Relaxed structures: Fm-3m K2Te(110) on P-43m Cu3NbSe4(110)

1 cell of K2Te(110) on 1 of Cu3NbSe4(110), with [1-10] along [001]; the film is strained by −2.2% and −2.2% in the plane and +1.9% along its normal. The learned potential PET-MAD placed the film on the substrate, for up to three pairs of terminations. DFT then relaxed up to 6 Å on each side of the interface, with the rest of the substrate held and the rest of the film rigid, and the same atoms of each slab alone.

The interface (18 Cu, 14 K, 6 Nb, 24 Se and 7 Te atoms), relaxed in r2SCAN+rVV10:
69
Lattice="5.6223 0 0 0 7.9511 0 0 0 56" pbc="T T F"
Se 4.296 0.237 6.66
Cu 3.053 2.118 7.154
Se 1.396 5.998 8.631
Nb 2.812 7.944 8.63
Cu 0.006 0.035 8.678
Se 1.383 2.058 8.769
Se 4.225 3.978 10.645
Cu 2.759 5.951 10.626
Se 4.208 7.911 10.644
Cu 2.852 1.959 10.689
Se 1.397 1.975 12.641
Cu 0 3.976 12.641
Nb 2.811 3.976 12.641
Se 1.397 5.976 12.641
Se 4.226 0 14.617
Cu 2.811 1.988 14.629
Se 4.226 3.976 14.642
Cu 2.811 5.963 14.629
Cu 0 0 16.617
Nb 2.811 0 16.617
Se 1.397 2 16.617
Se 1.397 5.951 16.617
Se 4.226 0 18.617
Cu 2.811 1.988 18.605
Se 4.226 3.976 18.592
Cu 2.811 5.963 18.605
Se 1.397 1.975 20.592
Cu 0 3.976 20.592
Nb 2.811 3.976 20.592
Se 1.397 5.976 20.592
Se 4.226 0 22.568
Cu 2.811 1.988 22.58
Se 4.226 3.976 22.593
Cu 2.811 5.963 22.58
Cu 0 0 24.568
Nb 2.811 0 24.568
Se 1.397 2 24.568
Se 1.397 5.951 24.568
Cu 2.817 2.004 26.524
Se 4.217 3.998 26.543
Se 4.227 0.012 26.567
Cu 2.814 5.974 26.569
Se 1.354 2.002 28.444
Nb 2.796 3.942 28.54
Cu 0.002 4.013 28.526
Se 1.468 6.022 28.604
Cu 3.209 6.051 30.275
Se 4.19 3.904 30.524
K 0.873 1.787 31.67
Te 3.61 7.748 32.036
K 0.717 5.758 32.1
Te 0.823 3.599 34.799
K 3.621 5.596 34.84
K 3.635 1.631 34.855
K 0.82 1.637 37.733
K 0.822 5.554 37.734
Te 3.632 7.571 37.733
K 3.633 1.578 40.664
Te 0.821 3.595 40.664
K 3.631 5.612 40.664
K 0.82 1.637 43.594
K 0.822 5.554 43.594
Te 3.632 7.571 43.594
K 3.628 1.576 46.477
K 3.628 5.617 46.476
Te 0.813 3.597 46.569
Te 3.626 7.571 49.304
K 0.816 1.504 49.379
K 0.818 5.692 49.378

The strained slab of Fm-3m K2Te(110) alone (14 K and 7 Te atoms), relaxed in r2SCAN+rVV10:
21
Lattice="5.6223 0 0 0 7.9511 0 0 0 30.72" pbc="T T F"
K 0.82 1.488 6.648
K 0.822 5.685 6.649
Te 3.632 7.561 6.711
K 3.634 1.571 9.544
Te 0.821 3.587 9.462
K 3.634 5.602 9.543
K 0.823 1.627 12.427
K 0.825 5.543 12.428
Te 3.635 7.561 12.427
K 3.636 1.568 15.357
Te 0.824 3.585 15.357
K 3.634 5.602 15.357
K 0.823 1.627 18.287
K 0.825 5.543 18.288
Te 3.635 7.561 18.287
K 3.632 1.566 21.171
K 3.631 5.607 21.17
Te 0.817 3.587 21.262
Te 3.629 7.56 23.997
K 0.819 1.494 24.072
K 0.822 5.681 24.071
